Relaxed crystal structures

In2MoO5 (Immm), relaxed in r2SCAN+U:
{"group": "Immm", "cell": {"a": 3.875, "b": 6.729, "c": 8.845}, "sites": [["In", "4i", 0, 0, 0.3204], ["Mo", "2b", 0, 0.5, 0.5], ["O", "2a", 0, 0, 0], ["O", "4h", 0, 0.2023, 0.5], ["O", "4j", 0.5, 0, 0.2376]]}

In2MoO5 (Pnma), relaxed in r2SCAN+U:
{"group": "Pnma", "cell": {"a": 7.332, "b": 3.607, "c": 15.024}, "sites": [["In", "4c", 0.0899, 0.25, 0.0902], ["In", "4c", 0.3448, 0.75, 0.2357], ["Mo", "4c", 0.1206, 0.25, 0.4258], ["O", "4c", 0.3565, 0.25, 0.505], ["O", "4c", 0.0776, 0.75, 0.1845], ["O", "4c", 0.3753, 0.25, 0.152], ["O", "4c", 0.2869, 0.25, 0.329], ["O", "4c", 0.9321, 0.25, 0.5438]]}

In2MoO5 (Cmcm), relaxed in r2SCAN+U:
{"group": "Cmcm", "cell": {"a": 3.901, "b": 10.773, "c": 10.604}, "sites": [["Mo", "4c", 0, 0.1766, 0.25], ["In", "8f", 0, 0.1384, 0.564], ["O", "4c", 0, 0.7394, 0.25], ["O", "8f", 0, 0.0486, 0.1185], ["O", "8f", 0, 0.2961, 0.0862]]}

In2MoO5 (C2/c), relaxed in r2SCAN+U:
{"group": "C2/c", "cell": {"a": 10.882, "b": 5.469, "c": 7.346, "beta": 111.52}, "sites": [["Mo", "4a", 0, 0, 0], ["In", "8f", 0.1356, 0.4929, 0.2306], ["O", "4e", 0, 0.8208, 0.25], ["O", "8f", 0.9208, 0.3345, 0.0483], ["O", "8f", 0.177, 0.142, 0.1424]]}

In2MoO5 (I-4), relaxed in r2SCAN+U:
{"group": "I-4", "cell": {"a": 8.039, "c": 15.311}, "sites": [["Mo", "2a", 0, 0, 0], ["Mo", "8g", 0.2878, 0.0936, 0.1631], ["In", "4e", 0, 0, 0.3122], ["In", "8g", 0.2022, 0.4421, 0.9905], ["In", "8g", 0.8711, 0.3219, 0.1706], ["O", "2c", 0, 0.5, 0.25], ["O", "4f", 0, 0.5, 0.0759], ["O", "4f", 0, 0.5, 0.894], ["O", "8g", 0.1709, 0.9175, 0.0776], ["O", "8g", 0.3083, 0.2501, 0.0695], ["O", "8g", 0.3415, 0.6063, 0.0937], ["O", "8g", 0.2587, 0.8992, 0.2502], ["O", "8g", 0.0755, 0.1853, 0.222]]}

In2MoO5 (Cc), relaxed in r2SCAN+U:
{"group": "Cc", "cell": {"a": 9.569, "b": 26.179, "c": 5.787, "beta": 123.76}, "sites": [["Mo", "4a", 0, 0.0426, 0], ["Mo", "4a", 0.3356, 0.0429, 0.0135], ["Mo", "4a", 0.6661, 0.0432, 0.0047], ["In", "4a", 0.135, 0.1492, 0.9145], ["In", "4a", 0.8561, 0.1477, 0.0799], ["In", "4a", 0.3475, 0.1399, 0.5552], ["In", "4a", 0.6461, 0.1412, 0.4396], ["In", "4a", 0.3543, 0.2487, 0.0659], ["In", "4a", 0.6382, 0.2487, 0.9185], ["O", "4a", 0.2474, 0.0128, 0.2274], ["O", "4a", 0.5758, 0.011, 0.2235], ["O", "4a", 0.9093, 0.0136, 0.2145], ["O", "4a", 0.0955, 0.0728, 0.7975], ["O", "4a", 0.4311, 0.0757, 0.8161], ["O", "4a", 0.7661, 0.0805, 0.801], ["O", "4a", 0.0912, 0.1103, 0.2296], ["O", "4a", 0.3981, 0.1104, 0.242], ["O", "4a", 0.7491, 0.1047, 0.2495], ["O", "4a", 0.5938, 0.1747, 0.7376], ["O", "4a", 0.8919, 0.1781, 0.7488], ["O", "4a", 0.2426, 0.1865, 0.7298], ["O", "4a", 0.5996, 0.2177, 0.2461], ["O", "4a", 0.8947, 0.2209, 0.2459], ["O", "4a", 0.2456, 0.2063, 0.2438]]}

In2MoO5 (C2/c), relaxed in r2SCAN+U:
{"group": "C2/c", "cell": {"a": 13.165, "b": 5.262, "c": 5.676, "beta": 98.93}, "sites": [["Mo", "4d", 0.25, 0.25, 0.5], ["In", "8f", 0.9285, 0.2544, 0.4485], ["O", "4e", 0, 0.5501, 0.25], ["O", "8f", 0.9016, 0.1115, 0.0746], ["O", "8f", 0.7887, 0.5523, 0.8209]]}

In2MoO5 (Cc), relaxed in r2SCAN+U:
{"group": "Cc", "cell": {"a": 10.787, "b": 5.529, "c": 7.321, "beta": 110.61}, "sites": [["In", "4a", 0, 0.004, 0], ["Mo", "4a", 0.1274, 0.502, 0.2286], ["In", "4a", 0.858, 0.4998, 0.2819], ["O", "4a", 0.0028, 0.7944, 0.2502], ["O", "4a", 0.9307, 0.3524, 0.0704], ["O", "4a", 0.0859, 0.6473, 0.9541], ["O", "4a", 0.184, 0.1742, 0.1588], ["O", "4a", 0.8036, 0.8609, 0.8355]]}

In2MoO5 (C2/c), relaxed in r2SCAN+U:
{"group": "C2/c", "cell": {"a": 66.002, "b": 5.207, "c": 5.704, "beta": 91.62}, "sites": [["Mo", "4c", 0.25, 0.25, 0], ["Mo", "8f", 0.213, 0.2479, 0.6822], ["Mo", "8f", 0.1766, 0.2581, 0.3722], ["In", "8f", 0.0141, 0.254, 0.0349], ["In", "8f", 0.0492, 0.7536, 0.9393], ["In", "8f", 0.0775, 0.7547, 0.5093], ["In", "8f", 0.1123, 0.2564, 0.4162], ["In", "8f", 0.1405, 0.2522, 0.9821], ["O", "4e", 0, 0.5524, 0.25], ["O", "8f", 0.0189, 0.1086, 0.393], ["O", "8f", 0.0444, 0.6092, 0.5809], ["O", "8f", 0.0634, 0.0525, 0.7241], ["O", "8f", 0.082, 0.608, 0.8669], ["O", "8f", 0.1079, 0.1051, 0.0597], ["O", "8f", 0.1257, 0.552, 0.2039], ["O", "8f", 0.147, 0.1092, 0.3435], ["O", "8f", 0.1672, 0.5439, 0.5706], ["O", "8f", 0.186, 0.9424, 0.1846], ["O", "8f", 0.2033, 0.557, 0.8728], ["O", "8f", 0.2233, 0.9436, 0.4933], ["O", "8f", 0.2397, 0.5574, 0.1892]]}

In2MoO5 (P1), relaxed in r2SCAN+U:
{"group": "P1", "cell": {"a": 8.038, "b": 8.089, "c": 9.54, "alpha": 64.97, "beta": 65.17, "gamma": 89.66}, "sites": [["In", "1a", 0, 0, 0], ["In", "1a", 0.0085, 0.4671, 0.7205], ["In", "1a", 0.1185, 0.8695, 0.3587], ["In", "1a", 0.1625, 0.3577, 0.0288], ["In", "1a", 0.2677, 0.8216, 0.7193], ["In", "1a", 0.5284, 0.7768, 0.36], ["In", "1a", 0.6091, 0.5993, 0.7305], ["In", "1a", 0.7591, 0.105, 0.3877], ["In", "1a", 0.8027, 0.617, 0.0266], ["In", "1a", 0.8549, 0.5106, 0.3889], ["Mo", "1a", 0.3062, 0.3191, 0.3724], ["Mo", "1a", 0.3822, 0.7681, 0.0422], ["Mo", "1a", 0.4312, 0.2405, 0.7012], ["Mo", "1a", 0.5736, 0.1921, 0.0431], ["Mo", "1a", 0.8557, 0.0533, 0.7031], ["O", "1a", 0.0116, 0.9077, 0.8193], ["O", "1a", 0.0186, 0.0631, 0.1879], ["O", "1a", 0.0606, 0.5673, 0.8744], ["O", "1a", 0.071, 0.313, 0.5324], ["O", "1a", 0.1349, 0.6808, 0.2359], ["O", "1a", 0.1571, 0.276, 0.8251], ["O", "1a", 0.2392, 0.7381, 0.5283], ["O", "1a", 0.3105, 0.9535, 0.8765], ["O", "1a", 0.3136, 0.2388, 0.2155], ["O", "1a", 0.3537, 0.6136, 0.9243], ["O", "1a", 0.389, 0.1644, 0.5238], ["O", "1a", 0.4174, 0.9206, 0.1634], ["O", "1a", 0.4543, 0.3032, 0.8834], ["O", "1a", 0.4692, 0.5499, 0.2211], ["O", "1a", 0.561, 0.8465, 0.5617], ["O", "1a", 0.5624, 0.5217, 0.5352], ["O", "1a", 0.6387, 0.081, 0.2313], ["O", "1a", 0.662, 0.8319, 0.8856], ["O", "1a", 0.7075, 0.2114, 0.5791], ["O", "1a", 0.7171, 0.4675, 0.9203], ["O", "1a", 0.7958, 0.749, 0.1856], ["O", "1a", 0.8031, 0.1731, 0.8673], ["O", "1a", 0.8874, 0.6153, 0.5549], ["O", "1a", 0.8901, 0.3923, 0.218], ["O", "1a", 0.9451, 0.9975, 0.5108]]}

In2MoO5 (P21/c), relaxed in r2SCAN+U:
{"group": "P2_1/c", "cell": {"a": 9.708, "b": 5.481, "c": 7.718, "beta": 109.07}, "sites": [["In", "4e", 0.0117, 0.7519, 0.1074], ["In", "4e", 0.2885, 0.7441, 0.4811], ["Mo", "4e", 0.3537, 0.2489, 0.7149], ["O", "4e", 0.0601, 0.612, 0.3702], ["O", "4e", 0.1665, 0.0514, 0.5682], ["O", "4e", 0.2445, 0.5757, 0.727], ["O", "4e", 0.3465, 0.1277, 0.9565], ["O", "4e", 0.4608, 0.5747, 0.1802]]}

In2MoO5 (P1), relaxed in r2SCAN+U:
{"group": "P1", "cell": {"a": 5.8, "b": 9.479, "c": 26.383, "alpha": 33.62, "beta": 89.15, "gamma": 92.7}, "sites": [["Mo", "1a", 0.003, 0.03, 0.991], ["Mo", "1a", 0.3088, 0.0839, 0.0768], ["Mo", "1a", 0.5858, 0.1126, 0.1734], ["Mo", "1a", 0.8872, 0.1155, 0.2746], ["Mo", "1a", 0.5504, 0.491, 0.8535], ["Mo", "1a", 0.8517, 0.5013, 0.9503], ["Mo", "1a", 0.1346, 0.522, 0.0496], ["Mo", "1a", 0.442, 0.5709, 0.1369], ["In", "1a", 0.2427, 0.0901, 0.3731], ["In", "1a", 0.7892, 0.0729, 0.4418], ["In", "1a", 0.1879, 0.0544, 0.5346], ["In", "1a", 0.7361, 0.0449, 0.6019], ["In", "1a", 0.1309, 0.0104, 0.6962], ["In", "1a", 0.6779, 0.0324, 0.7504], ["In", "1a", 0.095, 0.0311, 0.8354], ["In", "1a", 0.6413, -0.0146, 0.9116], ["In", "1a", 0.7832, 0.6176, 0.2195], ["In", "1a", 0.3287, 0.575, 0.2967], ["In", "1a", 0.7507, 0.5771, 0.3781], ["In", "1a", 0.2897, 0.5871, 0.4372], ["In", "1a", 0.7006, 0.5684, 0.5269], ["In", "1a", 0.2418, 0.5522, 0.5951], ["In", "1a", 0.6416, 0.5367, 0.6874], ["In", "1a", 0.1908, 0.5267, 0.7537], ["O", "1a", 1.0133, 0.9107, 0.1004], ["O", "1a", 0.2771, 0.9535, 0.1898], ["O", "1a", 0.5833, 0.9201, 0.3005], ["O", "1a", 0.8745, 0.9423, 0.4007], ["O", "1a", 0.1327, 0.9173, 0.5], ["O", "1a", 0.4489, 0.8437, 0.6259], ["O", "1a", 0.7576, 0.8504, 0.7301], ["O", "1a", 0.0203, 0.8433, 0.8218], ["O", "1a", 0.3355, 0.8138, 0.9333], ["O", "1a", 0.6798, 0.838, 0.0293], ["O", "1a", 0.3225, 0.2148, 0.9612], ["O", "1a", 0.6179, 0.2328, 0.0625], ["O", "1a", 0.9037, 0.2633, 0.1588], ["O", "1a", 0.2089, 0.2863, 0.2459], ["O", "1a", 0.5305, 0.2941, 0.3479], ["O", "1a", 0.8493, 0.2121, 0.4744], ["O", "1a", 0.1066, 0.2056, 0.5661], ["O", "1a", 0.4264, 0.2399, 0.6572], ["O", "1a", 0.7486, 0.172, 0.7826], ["O", "1a", 0.0023, 0.1648, 0.8768], ["O", "1a", 0.5713, 0.6427, 0.8802], ["O", "1a", 0.8656, 0.6937, 0.9638], ["O", "1a", 0.1658, 0.7297, 0.0559], ["O", "1a", 0.4538, 0.7564, 0.1523], ["O", "1a", 0.6987, 0.7658, 0.2513], ["O", "1a", 0.0264, 0.7956, 0.3491], ["O", "1a", 0.3567, 0.728, 0.4679], ["O", "1a", 0.6175, 0.7011, 0.5639], ["O", "1a", 0.9376, 0.7413, 0.658], ["O", "1a", 0.2844, 0.6855, 0.7753], ["O", "1a", 0.8341, 0.3242, 0.9298], ["O", "1a", 0.1269, 0.3619, 0.0229], ["O", "1a", 0.4245, 0.3856, 0.1215], ["O", "1a", 0.7149, 0.3915, 0.2182], ["O", "1a", 0.033, 0.3938, 0.3176], ["O", "1a", 0.3677, 0.4255, 0.4133], ["O", "1a", 0.628, 0.4166, 0.5007], ["O", "1a", 0.9409, 0.3359, 0.6295], ["O", "1a", 0.2702, 0.3917, 0.7164], ["O", "1a", 0.5305, 0.3582, 0.8172]]}

In2MoO5 (C2/c), relaxed in r2SCAN:
{"group": "C2/c", "cell": {"a": 10.877, "b": 5.466, "c": 7.323, "beta": 111.39}, "sites": [["Mo", "4a", 0, 0, 0], ["In", "8f", 0.1358, 0.4932, 0.2315], ["O", "4e", 0, 0.82, 0.25], ["O", "8f", 0.176, 0.1411, 0.1415], ["O", "8f", 0.0792, 0.6679, 0.9527]]}

In2MoO5 (Cc), relaxed in r2SCAN:
{"group": "Cc", "cell": {"a": 9.171, "b": 26.473, "c": 5.803, "beta": 122.73}, "sites": [["Mo", "4a", 0.028, 0.042, 0.003], ["Mo", "4a", 0.3247, 0.0444, 0.0442], ["Mo", "4a", 0.6725, 0.0413, 0.0264], ["In", "4a", 0.152, 0.1521, 0.9489], ["In", "4a", 0.8624, 0.1457, 0.0985], ["In", "4a", 0.3512, 0.1374, 0.5831], ["In", "4a", 0.6594, 0.1397, 0.467], ["In", "4a", 0.3618, 0.2508, 0.0806], ["In", "4a", 0.6516, 0.2469, 0.94], ["O", "4a", 0.2513, 0.01, 0.2758], ["O", "4a", 0.5733, 0.0126, 0.2456], ["O", "4a", 0.9251, 0.0104, 0.2211], ["O", "4a", 0.1025, 0.0798, 0.7783], ["O", "4a", 0.4349, 0.0744, 0.8454], ["O", "4a", 0.7812, 0.0779, 0.8244], ["O", "4a", 0.1014, 0.1095, 0.2363], ["O", "4a", 0.4057, 0.1085, 0.2732], ["O", "4a", 0.7599, 0.1014, 0.2725], ["O", "4a", 0.6018, 0.1726, 0.7629], ["O", "4a", 0.8989, 0.178, 0.7685], ["O", "4a", 0.2544, 0.1887, 0.7512], ["O", "4a", 0.608, 0.2158, 0.2656], ["O", "4a", 0.9076, 0.2187, 0.2662], ["O", "4a", 0.2593, 0.2074, 0.2691]]}

In2MoO5 (P21/c), relaxed in r2SCAN+U:
{"group": "P2_1/c", "cell": {"a": 13.417, "b": 5.25, "c": 5.699, "beta": 103.73}, "sites": [["In", "4e", 0.0873, 0.0067, 0.349], ["In", "4e", 0.229, 0.5002, 0.3733], ["Mo", "4e", 0.4109, 0.0109, 0.5953], ["O", "4e", 0.0664, 0.6463, 0.1928], ["O", "4e", 0.1542, 0.1987, 0.1034], ["O", "4e", 0.2611, 0.6381, 0.0294], ["O", "4e", 0.3643, 0.2041, 0.8699], ["O", "4e", 0.4524, 0.6908, 0.8085]]}

In2MoO5 (P21/c), relaxed in r2SCAN:
{"group": "P2_1/c", "cell": {"a": 13.115, "b": 5.268, "c": 5.668, "beta": 101.88}, "sites": [["In", "4e", 0.0888, 0.0072, 0.3419], ["In", "4e", 0.2323, 0.5028, 0.3566], ["Mo", "4e", 0.4186, 0.0152, 0.5693], ["O", "4e", 0.0674, 0.6467, 0.1881], ["O", "4e", 0.1571, 0.1995, 0.0919], ["O", "4e", 0.2654, 0.6366, 0.0096], ["O", "4e", 0.3701, 0.2058, 0.8464], ["O", "4e", 0.4516, 0.7076, 0.7996]]}

In2MoO5 (C2/c), relaxed in HSE06:
{"group": "C2/c", "cell": {"a": 10.87, "b": 5.44, "c": 7.31, "beta": 111.54}, "sites": [["Mo", "4a", 0, 0, 0], ["In", "8f", 0.1359, 0.4926, 0.2318], ["O", "4e", 0, 0.8211, 0.25], ["O", "8f", 0.1759, 0.1399, 0.1423], ["O", "8f", 0.079, 0.6673, 0.9528]]}

In2MoO5 (P21/c), relaxed in HSE06:
{"group": "P2_1/c", "cell": {"a": 13.065, "b": 5.251, "c": 5.66, "beta": 101.56}, "sites": [["In", "4e", 0.0889, 0.0081, 0.3416], ["In", "4e", 0.2328, 0.5036, 0.3547], ["Mo", "4e", 0.4198, 0.0173, 0.5668], ["O", "4e", 0.0673, 0.6479, 0.1873], ["O", "4e", 0.1572, 0.1989, 0.0903], ["O", "4e", 0.2668, 0.6373, 0.01], ["O", "4e", 0.3705, 0.2067, 0.8461], ["O", "4e", 0.4519, 0.706, 0.7992]]}
